Relaxed structures: bilayer ScAgP2S6

The layers stand free in vacuum.

One layer alone (1 Ag, 2 P, 6 S and 1 Sc atoms), relaxed in r2SCAN+rVV10:
10
Lattice="6.1609 0 0 -3.0804 5.3355 0 0 0 25.92" pbc="T T F"
S 0.853 1.805 14.53
S -1.943 3.694 14.53
S 1.091 5.171 14.53
P 0 3.557 15.094
Sc 0 0 16.198
Ag 3.08 1.778 16.201
P 0 3.557 17.305
S -0.851 1.804 17.869
S 1.943 3.696 17.869
S -1.092 5.17 17.869
